Relaxed structures from a DFT study of an O vacancy near the interface of amorphous HfO2 on amorphous In3GaZn2O8

They can include metastable forms and reference structures, such as a clean host or a free molecule. Learned potentials proposed many of the starting structures, and made any amorphous part.

A reaction's end (Ga10H2Hf40In30O159Zn20, charge +2), relaxed in r2SCAN:
261
Lattice="11 0 0 0 11 0 0 0 26.6804" pbc="T T T"
O 7.942 0.988 0.043
In 1.716 9.271 0.245
O 4.384 5.767 0.339
O 5.029 0.138 0.565
O 3.465 8.292 0.738
Ga 0.875 4.084 0.758
In 9.692 1.845 0.994
O 10.544 5.401 0.95
Zn 5.037 2.012 1.102
O 0.429 7.806 1.167
Zn 6.928 7.415 1.445
O 7.025 5.333 1.461
O 7.44 9.667 1.47
O 8.875 7.345 1.656
In 9.598 9.415 1.81
In 4.87 9.545 1.892
O 0.684 10.254 1.907
Zn 7.197 0.561 1.982
In 1.926 0.966 1.973
O 0.62 2.623 1.964
O 1.987 5.072 1.968
In 3.683 6.558 2.097
In 8.909 5.236 2.36
Ga 0.755 6.442 2.412
O 3.572 2.233 2.454
O 9.194 0.446 2.552
O 6.416 2.363 2.58
Zn 5.962 4.208 2.559
O 9.183 3.186 2.836
O 5.398 7.68 2.795
O 3.144 10.441 2.957
Zn 3.036 3.89 3.294
O 2.138 7.316 3.34
O 5.842 10.831 3.404
O 4.607 5.114 3.54
In 1.519 9.228 3.627
O 10.546 5.888 3.687
Zn 4.307 0.969 3.778
O 10.228 9.111 3.9
Zn 7.771 2.404 4.023
In 0.064 3.395 4.043
O 0.817 1.261 4.33
O 7.907 5.614 4.28
In 10.03 0.183 4.506
In 9.259 7.346 4.618
In 5.747 6.643 4.699
O 1.913 4.034 4.814
O 7.309 8.109 4.903
H 4.24 9.722 4.865
H 4.437 9.019 5.045
In 6.872 10.031 4.964
O 8.113 0.705 5.192
O 3.7 1.067 5.562
O 7.046 3.1 5.735
O 9.817 3.652 5.672
O 1.633 9.265 5.717
O 3.83 7.135 5.846
Ga 8.099 4.646 5.899
In 1.711 0.759 6.222
In 2.618 5.378 6.235
O 6.321 5.578 6.383
O 10.637 10.989 6.531
O 9.769 7.85 6.562
Ga 3.009 8.537 6.755
Zn 5.477 3.714 6.898
Ga 4.632 0.338 6.998
Zn 0.111 9.105 7.004
O 6.278 10.366 6.957
In 7.499 1.482 7.135
O 0.99 5.468 7.483
O 3.153 10.377 7.491
O 5.467 1.828 7.598
In 10.653 3.877 7.641
O 3.847 4.429 7.554
O 8.781 5.19 7.571
O 1.034 2.018 7.882
Ga 9.059 6.965 7.973
O 9.11 2.315 8.13
Zn 6.162 6.171 8.172
O 2.755 7.894 8.436
In 10.392 0.57 8.567
O 7.455 7.597 8.701
O 0.557 9.74 8.833
O 6.312 4.15 8.851
Zn 1.391 6.588 9.059
In 6.928 9.674 9.069
O 10.372 7.025 9.275
O 7.25 0.863 9.417
Zn 2.027 2.067 9.52
Zn 5.404 1.338 9.599
In 8.117 3.645 9.641
In 4.297 4.474 9.625
In 2.642 9.697 9.611
O 9.057 9.977 9.558
O 4.89 10.382 9.632
O 10.177 4.268 9.804
O 3.936 2.459 9.934
O 5.231 6.464 9.883
Ga 10.503 8.805 10.247
O 2.601 5.593 10.316
O 10.424 1.183 10.523
O 2.279 0.447 10.666
Ga 9.855 5.97 10.828
O 1.258 7.976 10.776
In 6.995 7.084 11.033
In 8.485 0.559 11.125
O 8.061 5.308 11.152
In 3.697 7.156 11.195
O 6.636 9.112 11.156
O 1.61 2.932 11.271
O 9.152 7.709 11.331
O 8.384 2.696 11.568
In 10.54 3.026 11.618
O 3.509 9.138 11.632
Ga 5.125 10.108 11.598
Zn 0.777 0.404 11.89
In 3.557 1.918 11.989
O 5.441 0.91 12.142
O 4.043 4.069 12.13
O 10.78 9.729 12.07
In 2.01 4.763 12.199
O 10.855 5.231 12.214
O 5.397 6.768 12.565
In 1.29 8.354 12.837
Zn 8.041 4.163 12.867
O 8.047 10.774 12.969
In 9.104 8.856 13.105
O 10.763 1.543 13.161
O 2.586 6.601 13.206
Ga 4.989 5.107 13.287
O 2.534 0.945 13.534
O 5.194 9.891 13.658
O 6.401 4.078 13.778
O 10.656 7.51 13.887
O 1.196 3.923 14.009
Zn 5.851 8.07 14.005
O 7.706 7.738 14.062
Hf 6.366 0.443 14.228
O 9.187 4.542 14.388
Hf 10.936 5.594 14.408
Zn 3.36 10.361 14.363
Zn 9.755 0.715 14.678
Hf 1.146 2.015 14.731
O 2.218 8.765 14.701
O 4.321 5.302 15.018
O 5.166 1.927 15.057
O 8.073 0.36 15.394
Hf 3.128 6.994 15.378
O 0.468 10.939 15.371
Zn 8.264 6.742 15.562
O 10.405 2.401 15.697
O 4.88 8.005 15.675
Hf 5.819 3.888 15.765
O 1.462 5.929 15.842
O 2.452 2.389 16.23
O 5.843 10.78 16.178
O 7.472 2.761 16.345
O 9.959 5.945 16.255
O 3.094 10.733 16.298
Hf 9.22 3.858 16.439
O 6.969 5.428 16.373
Hf 1.342 9.739 16.685
Hf 4.336 1.211 16.855
O 7.63 7.942 17.054
Hf 5.806 8.947 17.216
Hf 7.787 0.898 17.327
O 4.683 3.39 17.34
O 2.501 7.835 17.302
O 10.792 8.284 17.38
O 0.116 4.116 17.595
Hf 0.634 6.417 17.674
O 9.486 10.679 17.668
Hf 1.994 3.317 17.922
O 8.604 4.634 18.23
O 5.946 1.273 18.327
O 9.214 2.072 18.27
Hf 9.036 8.805 18.345
Hf 7.065 6.022 18.35
O 5.296 7.39 18.423
O 4.488 9.912 18.534
O 7.224 10.029 18.526
O 1.28 10.674 18.483
O 3.353 1.891 18.679
O 2.175 5.183 18.721
O 0.874 2.138 19.133
Hf 10.47 0.562 19.249
Hf 5.237 3 19.447
Hf 10.036 3.675 19.445
O 5.969 4.822 19.356
Hf 3.593 8.152 19.369
O 10.67 5.874 19.516
O 8.333 7.184 19.497
O 1.479 7.72 19.749
O 10.006 9.48 20.01
Hf 2.497 0.673 20.092
Hf 5.905 10.711 20.05
O 6.816 2.433 20.527
O 4.513 1.042 20.732
O 9.815 1.948 20.73
Hf 1.527 5.78 20.652
O 3.622 6.58 20.654
O 2.717 9.709 20.742
O 8.717 4.505 20.759
O 5.088 9.049 20.924
O 0.633 0.187 21.016
O 0.49 3.994 21.046
O 4.284 3.693 21.145
Hf 9.297 6.354 21.144
Hf 0.703 9.076 21.201
O 7.345 10.668 21.397
O 2.301 1.923 21.724
O 0.104 6.984 21.899
Hf 7.494 3.47 22.008
Hf 0.322 2.15 22.087
O 8.038 7.622 22.109
Hf 4.409 5.498 22.206
O 6.425 5.201 22.401
O 2.27 5.641 22.548
Hf 3.906 9.152 22.594
Hf 4.153 2.155 22.651
Hf 8.205 9.535 22.681
O 1.96 8.575 22.84
O 10.216 9.417 22.811
O 4.231 0.044 23.131
O 8.884 5.376 23.113
O 6.195 2.36 23.291
O 8.891 2.611 23.318
O 4.778 7.38 23.289
O 4.048 4.067 23.631
O 0.614 0.673 23.739
O 0.44 3.251 23.83
Hf 7.292 6.576 23.812
Hf 1.36 6.869 23.829
O 7.274 8.635 24.29
O 8.607 10.916 24.308
O 3.215 1.84 24.559
Hf 9.741 4.209 24.564
Hf 7.519 1.735 24.718
Hf 10.518 10.257 24.695
O 10.954 5.909 24.937
O 3.744 9.227 24.883
O 6.154 0.189 24.981
O 5.782 5.82 25.009
O 2.815 6.313 25.078
Hf 4.143 0.147 25.275
Hf 1.188 1.903 25.273
O 0.588 8.503 25.253
O 8.074 3.523 25.544
O 8.424 6.285 25.534
Hf 3.877 4.343 25.594
Hf 4.498 7.4 25.57
Hf 7.324 9.859 26.054
O 10.845 0.58 26.217
O 10.638 3.14 26.235
O 9.319 9.144 26.246
O 5.335 3.172 26.317
O 2.212 3.497 26.308
Zn 6.778 4.719 26.332
Hf 10.061 7.111 26.382
O 2.386 0.325 26.524
O 6.017 8.338 26.602

A reaction's end (Ga10H2Hf40In30O159Zn20, charge +2), relaxed in HSE06:
261
Lattice="11 0 0 0 11 0 0 0 26.6804" pbc="T T T"
O 7.971 0.99 0.052
O 4.377 5.827 0.329
In 1.717 9.312 0.268
O 5.058 0.105 0.616
O 3.473 8.341 0.748
Ga 0.891 4.057 0.763
O 10.585 5.405 0.933
In 9.745 1.801 0.977
Zn 4.993 1.979 1.058
O 0.409 7.842 1.155
O 7.05 5.331 1.434
O 7.534 9.625 1.439
Zn 6.935 7.462 1.455
O 8.894 7.326 1.597
In 9.656 9.383 1.802
Zn 7.248 0.486 1.978
O 0.668 2.603 1.984
O 1.993 5.074 1.952
In 4.777 9.58 2.005
O 0.74 10.254 1.962
In 3.693 6.58 2.092
In 1.98 0.946 2.167
In 8.923 5.259 2.327
Ga 0.744 6.441 2.367
O 9.261 0.424 2.525
O 3.61 2.233 2.494
Zn 5.983 4.191 2.475
O 6.334 2.304 2.704
O 9.199 3.199 2.739
O 5.393 7.698 2.796
O 3.152 10.4 3.127
Zn 3.028 3.928 3.26
O 2.123 7.307 3.283
O 5.907 10.754 3.425
O 4.629 5.095 3.45
O 10.551 5.89 3.663
In 1.523 9.184 3.681
Zn 4.838 1.363 3.78
O 10.247 9.074 3.897
Zn 7.9 2.404 3.985
In 0.05 3.399 4.012
O 7.915 5.617 4.231
O 0.847 1.256 4.35
In 10.07 0.139 4.498
In 5.73 6.597 4.673
In 9.274 7.319 4.659
O 1.915 3.914 4.806
H 3.546 10.973 4.79
O 7.308 8.057 4.915
In 6.919 9.985 5.001
O 8.155 0.695 5.062
O 3.833 0.711 5.376
O 7.01 3.081 5.627
O 9.773 3.61 5.601
O 3.773 6.877 5.683
O 1.793 9.277 5.739
Ga 8.052 4.628 5.829
In 1.633 0.962 6.289
In 2.547 5.252 6.25
O 6.287 5.508 6.342
H 4.513 9.392 6.424
O 10.665 10.984 6.515
O 9.847 7.902 6.553
Ga 3.229 8.394 6.552
Zn 5.45 3.658 6.897
In 7.456 1.468 6.992
Zn 0.267 9.122 6.992
O 6.645 10.438 6.993
Ga 4.581 0.066 7.27
O 5.416 1.725 7.419
O 8.793 5.258 7.42
O 3.785 4.316 7.547
O 0.927 5.471 7.46
In 10.532 3.903 7.637
O 2.787 0.168 7.789
O 0.852 2.18 7.889
Ga 9.109 6.986 7.926
O 9.021 2.273 8.027
Zn 6.285 6.063 8.165
O 2.682 8.049 8.258
In 10.29 0.587 8.533
O 7.487 7.552 8.67
O 6.297 4.107 8.829
O 0.422 9.755 8.868
Zn 1.392 6.652 8.983
In 6.951 9.627 8.972
O 4.947 10.398 9.064
O 10.357 7 9.295
Zn 2.048 1.987 9.399
Zn 5.372 1.364 9.491
In 2.539 9.77 9.508
O 7.235 1.2 9.614
In 4.268 4.47 9.589
O 8.941 10.03 9.567
In 7.986 3.366 9.726
O 9.985 4.207 9.774
O 5.204 6.441 9.825
O 3.914 2.456 9.906
O 2.589 5.636 10.242
Ga 10.43 8.791 10.233
O 10.336 1.17 10.502
O 2.238 0.449 10.695
O 1.296 8.044 10.731
Ga 9.73 5.889 10.776
In 6.929 7.063 10.977
O 6.529 9.112 11.013
In 3.677 7.184 11.128
In 8.43 0.542 11.185
O 1.572 2.95 11.185
O 7.95 5.271 11.155
O 9.064 7.678 11.291
O 3.602 9.191 11.384
In 10.532 3 11.595
O 8.423 2.674 11.726
Zn 0.687 0.368 11.82
Ga 5.161 10.068 11.757
In 3.498 1.909 11.926
O 10.7 9.679 12.033
O 5.377 0.87 12.135
O 3.997 4.073 12.085
In 1.971 4.772 12.099
O 10.807 5.218 12.152
O 5.351 6.778 12.533
In 1.224 8.308 12.793
Zn 7.994 4.192 12.891
O 7.95 10.668 12.962
O 2.558 6.599 13.121
In 9.053 8.791 13.075
O 10.795 1.497 13.156
Ga 4.923 5.107 13.256
O 2.595 1.001 13.559
O 5.176 9.847 13.686
O 6.34 4.104 13.782
O 10.618 7.478 13.843
O 1.189 3.923 13.933
Zn 5.826 7.997 14.04
O 7.683 7.73 14.1
Hf 6.363 0.428 14.259
O 9.161 4.552 14.402
Hf 10.916 5.559 14.357
Zn 3.316 10.383 14.375
O 2.208 8.769 14.601
Zn 9.802 0.725 14.734
Hf 1.174 2.032 14.692
O 4.293 5.323 14.996
O 5.194 1.924 15.083
Hf 3.085 7.008 15.333
O 8.079 0.425 15.378
O 0.504 10.95 15.396
Zn 8.27 6.735 15.588
O 10.435 2.435 15.675
O 4.846 7.992 15.698
Hf 5.806 3.913 15.767
O 1.444 5.906 15.778
O 2.457 2.378 16.226
O 9.975 5.94 16.234
O 5.858 10.768 16.179
O 3.111 10.711 16.317
O 7.467 2.794 16.368
Hf 9.233 3.859 16.442
O 6.944 5.447 16.392
Hf 1.35 9.737 16.718
Hf 4.333 1.222 16.856
O 7.63 7.944 17.077
O 2.417 7.828 17.207
Hf 5.801 8.935 17.22
Hf 7.789 0.922 17.328
O 4.663 3.391 17.336
O 10.772 8.287 17.392
O 0.132 4.123 17.591
Hf 0.632 6.411 17.619
O 9.475 10.698 17.68
Hf 2.011 3.323 17.91
O 8.635 4.664 18.221
O 5.946 1.277 18.327
O 9.231 2.092 18.255
Hf 7.084 6.025 18.362
O 5.311 7.399 18.447
Hf 9.035 8.82 18.364
O 4.503 9.905 18.544
O 7.22 10.041 18.524
O 1.282 10.68 18.5
O 3.362 1.9 18.685
O 2.178 5.195 18.694
O 0.891 2.152 19.13
Hf 10.48 0.582 19.252
O 5.984 4.81 19.337
Hf 10.062 3.692 19.44
Hf 5.247 3.001 19.456
O 10.704 5.899 19.506
O 8.353 7.195 19.51
Hf 3.664 8.167 19.462
O 1.555 7.751 19.779
O 10.025 9.502 20.013
Hf 5.903 10.715 20.041
Hf 2.5 0.698 20.107
O 6.824 2.431 20.533
Hf 1.554 5.798 20.631
O 4.519 1.042 20.737
O 9.836 1.968 20.721
O 8.726 4.513 20.74
O 3.658 6.541 20.66
O 2.733 9.751 20.779
O 5.074 9.03 20.922
O 0.641 0.212 21.018
O 0.499 4.011 21.042
Hf 9.33 6.35 21.139
O 4.32 3.688 21.169
Hf 0.727 9.093 21.2
O 7.329 10.632 21.393
O 2.319 1.936 21.741
O 0.134 6.996 21.886
Hf 7.517 3.476 22.005
Hf 0.336 2.167 22.094
O 8.077 7.611 22.113
Hf 4.418 5.49 22.24
O 6.441 5.202 22.405
O 2.283 5.643 22.536
Hf 3.913 9.168 22.626
Hf 4.179 2.149 22.668
Hf 8.23 9.527 22.671
O 1.977 8.582 22.841
O 10.24 9.416 22.805
O 8.899 5.354 23.097
O 4.273 0.05 23.154
O 6.23 2.36 23.3
O 8.92 2.609 23.305
O 4.79 7.393 23.286
O 0.635 0.679 23.745
O 4.061 4.049 23.651
O 0.459 3.244 23.844
Hf 7.311 6.57 23.8
Hf 1.38 6.872 23.818
O 7.302 8.634 24.267
O 8.629 10.908 24.296
O 3.243 1.815 24.578
Hf 9.764 4.205 24.561
Hf 7.559 1.719 24.709
Hf 10.55 10.243 24.683
O 10.969 5.915 24.915
O 3.757 9.23 24.872
O 6.175 0.203 25.023
O 5.787 5.828 24.998
O 2.842 6.314 25.054
Hf 4.164 0.133 25.303
Hf 1.226 1.883 25.29
O 0.633 8.511 25.255
O 8.094 3.508 25.525
O 8.449 6.256 25.505
Hf 3.877 4.388 25.604
Hf 4.52 7.422 25.579
Hf 7.36 9.841 26.045
O 10.889 0.543 26.215
O 10.66 3.114 26.244
O 9.351 9.127 26.201
O 2.224 3.51 26.294
Zn 6.819 4.737 26.299
O 5.321 3.248 26.404
Hf 10.073 7.113 26.36
O 2.431 0.333 26.572
O 6.056 8.334 26.563

A reaction's end (Ga10H2Hf40In30O159Zn20, charge +2), relaxed in HSE06:
261
Lattice="11 0 0 0 11 0 0 0 26.6804" pbc="T T T"
O 7.98 0.96 0.002
In 1.734 9.251 0.246
O 4.368 5.794 0.331
O 5.05 0.09 0.549
O 3.484 8.288 0.721
Ga 0.872 4.063 0.776
In 9.71 1.814 0.967
O 10.566 5.394 0.955
Zn 5.03 1.936 1.138
O 0.448 7.789 1.134
O 7.076 5.334 1.431
Zn 6.946 7.405 1.421
O 7.486 9.65 1.446
O 8.901 7.346 1.603
In 9.628 9.403 1.793
In 1.957 0.927 1.945
O 0.651 2.573 1.949
In 4.873 9.516 1.891
O 0.707 10.228 1.894
Zn 7.232 0.516 1.986
O 1.978 5.049 2.005
In 3.682 6.549 2.099
Zn 5.968 4.153 2.409
In 8.935 5.25 2.362
Ga 0.753 6.447 2.404
O 9.245 0.429 2.516
O 3.598 2.134 2.532
O 6.485 2.324 2.498
O 9.222 3.196 2.801
O 5.403 7.647 2.782
O 3.144 10.381 2.931
Zn 3.06 3.849 3.26
O 2.137 7.344 3.292
O 4.641 5.051 3.43
O 5.839 10.765 3.392
In 1.526 9.241 3.641
O 10.535 5.951 3.683
Zn 4.263 0.825 3.875
O 10.257 9.104 3.89
Zn 7.786 2.396 3.965
In 0.048 3.297 4.021
O 0.815 1.216 4.337
O 7.913 5.626 4.256
In 10.034 0.147 4.503
In 5.806 6.537 4.618
In 9.265 7.365 4.651
O 1.927 3.799 4.803
O 7.299 8.091 4.881
In 6.852 10.016 4.978
O 8.125 0.693 5.08
H 4.516 8.993 5.317
H 4.197 9.686 5.359
O 9.832 3.673 5.641
O 3.721 0.632 5.662
O 7.051 3.099 5.656
O 3.745 6.759 5.696
O 1.711 9.198 5.743
Ga 8.108 4.624 5.849
In 1.673 0.978 6.274
In 2.545 5.075 6.271
O 6.294 5.537 6.356
O 10.657 0.021 6.524
Ga 2.892 8.082 6.523
O 9.789 7.922 6.566
Zn 5.501 3.707 6.925
O 6.456 10.456 6.948
In 7.443 1.456 7.011
Zn 0.16 9.171 7.016
Ga 4.489 0.324 7.368
O 8.784 5.264 7.471
O 0.958 5.53 7.457
O 5.486 1.85 7.582
O 3.808 4.283 7.602
In 10.559 3.944 7.658
O 0.837 2.233 7.876
O 2.691 0.313 7.973
Ga 9.067 7.011 7.95
O 8.982 2.297 8.082
Zn 6.229 6.13 8.163
O 2.739 8.039 8.293
In 10.322 0.622 8.537
O 7.453 7.601 8.677
O 6.31 4.174 8.877
O 0.466 9.765 8.868
Zn 1.386 6.653 9.038
In 6.923 9.72 8.965
O 4.849 10.408 9.049
O 10.344 7.021 9.295
Zn 2.096 1.922 9.361
In 2.576 9.797 9.528
O 8.993 9.992 9.543
O 7.226 0.929 9.556
In 4.286 4.463 9.643
Zn 5.417 1.362 9.66
In 8.032 3.488 9.696
O 10.04 4.251 9.788
O 5.197 6.459 9.842
O 3.933 2.452 9.944
Ga 10.44 8.815 10.224
O 2.596 5.639 10.262
O 10.356 1.169 10.509
O 1.283 8.032 10.733
O 2.244 0.446 10.766
Ga 9.754 5.933 10.804
In 6.943 7.101 10.953
O 6.512 9.139 10.997
In 8.459 0.521 11.165
O 1.582 2.961 11.189
O 7.974 5.301 11.155
In 3.689 7.183 11.153
O 9.066 7.7 11.31
O 3.587 9.184 11.42
O 8.4 2.678 11.64
In 10.542 3.007 11.577
Ga 5.148 10.073 11.766
Zn 0.688 0.376 11.857
In 3.464 1.917 11.947
O 10.712 9.688 12.05
O 5.365 0.884 12.084
O 4.011 4.093 12.089
In 1.977 4.776 12.116
O 10.817 5.23 12.17
O 5.378 6.793 12.54
In 1.233 8.315 12.796
Zn 8.004 4.183 12.87
O 7.961 10.692 12.961
O 2.57 6.609 13.133
In 9.067 8.809 13.092
O 10.78 1.527 13.161
Ga 4.947 5.122 13.257
O 2.594 1.014 13.595
O 5.18 9.871 13.689
O 6.356 4.101 13.774
O 10.627 7.485 13.851
O 1.197 3.935 13.95
Zn 5.832 8.015 14.043
O 7.692 7.774 14.129
Hf 6.375 0.438 14.268
O 9.165 4.544 14.39
Hf 10.916 5.566 14.366
Zn 3.318 10.388 14.389
O 2.208 8.775 14.612
Zn 9.8 0.732 14.739
Hf 1.168 2.045 14.706
O 4.306 5.331 14.995
O 5.193 1.928 15.073
Hf 3.09 7.013 15.339
O 8.083 0.414 15.387
O 0.5 10.955 15.394
Zn 8.27 6.748 15.595
O 10.428 2.435 15.688
O 4.845 8.006 15.696
Hf 5.809 3.915 15.76
O 1.445 5.918 15.788
O 2.455 2.392 16.233
O 9.969 5.942 16.233
O 5.858 10.778 16.181
O 3.108 10.72 16.327
O 7.466 2.788 16.358
Hf 9.223 3.865 16.439
O 6.951 5.446 16.387
Hf 1.347 9.741 16.718
Hf 4.332 1.232 16.856
O 7.623 7.945 17.087
O 2.424 7.837 17.221
Hf 5.796 8.942 17.226
Hf 7.784 0.922 17.334
O 4.676 3.391 17.332
O 10.768 8.29 17.392
O 0.124 4.129 17.592
Hf 0.63 6.417 17.628
O 9.471 10.697 17.682
Hf 1.999 3.328 17.917
O 8.625 4.664 18.219
O 5.941 1.279 18.327
O 9.222 2.092 18.256
Hf 7.077 6.028 18.362
O 5.301 7.4 18.442
Hf 9.03 8.82 18.367
O 4.5 9.908 18.549
O 7.216 10.044 18.528
O 1.276 10.683 18.498
O 3.357 1.908 18.685
O 2.174 5.199 18.697
O 0.882 2.152 19.13
Hf 10.474 0.581 19.252
O 5.976 4.816 19.34
Hf 10.051 3.694 19.437
Hf 5.243 3.004 19.454
O 10.694 5.901 19.505
O 8.344 7.195 19.511
Hf 3.649 8.168 19.453
O 1.54 7.75 19.774
O 10.018 9.502 20.015
Hf 5.898 10.717 20.048
Hf 2.495 0.699 20.105
O 6.82 2.431 20.526
Hf 1.545 5.799 20.635
O 4.513 1.048 20.733
O 9.825 1.968 20.716
O 8.715 4.514 20.735
O 3.647 6.552 20.662
O 2.724 9.748 20.775
O 5.068 9.034 20.923
O 0.635 0.212 21.015
O 0.489 4.013 21.036
Hf 9.322 6.349 21.139
O 4.313 3.693 21.164
Hf 0.72 9.093 21.203
O 7.324 10.63 21.4
O 2.308 1.943 21.733
O 0.128 6.992 21.887
Hf 7.508 3.477 22.001
Hf 0.323 2.169 22.086
O 8.067 7.607 22.114
Hf 4.413 5.494 22.238
O 6.435 5.202 22.408
O 2.277 5.636 22.536
Hf 3.907 9.162 22.624
Hf 4.167 2.16 22.661
Hf 8.226 9.519 22.673
O 1.974 8.574 22.839
O 10.239 9.411 22.805
O 4.242 0.055 23.138
O 8.896 5.355 23.088
O 6.218 2.359 23.285
O 8.914 2.611 23.296
O 4.787 7.384 23.287
O 0.623 0.685 23.729
O 4.062 4.056 23.651
O 0.444 3.256 23.834
Hf 7.311 6.564 23.806
Hf 1.372 6.863 23.819
O 7.306 8.623 24.28
O 8.634 10.898 24.28
O 3.232 1.838 24.576
Hf 9.741 4.218 24.569
Hf 7.559 1.706 24.685
Hf 10.548 10.249 24.684
O 10.971 5.909 24.928
O 3.765 9.226 24.867
O 6.175 0.186 24.969
O 5.794 5.823 25.011
O 2.834 6.31 25.055
O 0.619 8.506 25.244
Hf 4.162 0.141 25.277
Hf 1.198 1.909 25.262
O 8.069 3.496 25.512
O 8.461 6.231 25.502
Hf 3.868 4.355 25.613
Hf 4.513 7.401 25.573
Hf 7.351 9.856 26.042
O 10.873 0.576 26.197
O 10.634 3.133 26.237
O 9.346 9.134 26.216
O 2.203 3.503 26.312
Zn 6.796 4.701 26.309
O 5.288 3.222 26.437
Hf 10.074 7.108 26.375
O 2.405 0.303 26.525
O 6.04 8.336 26.585
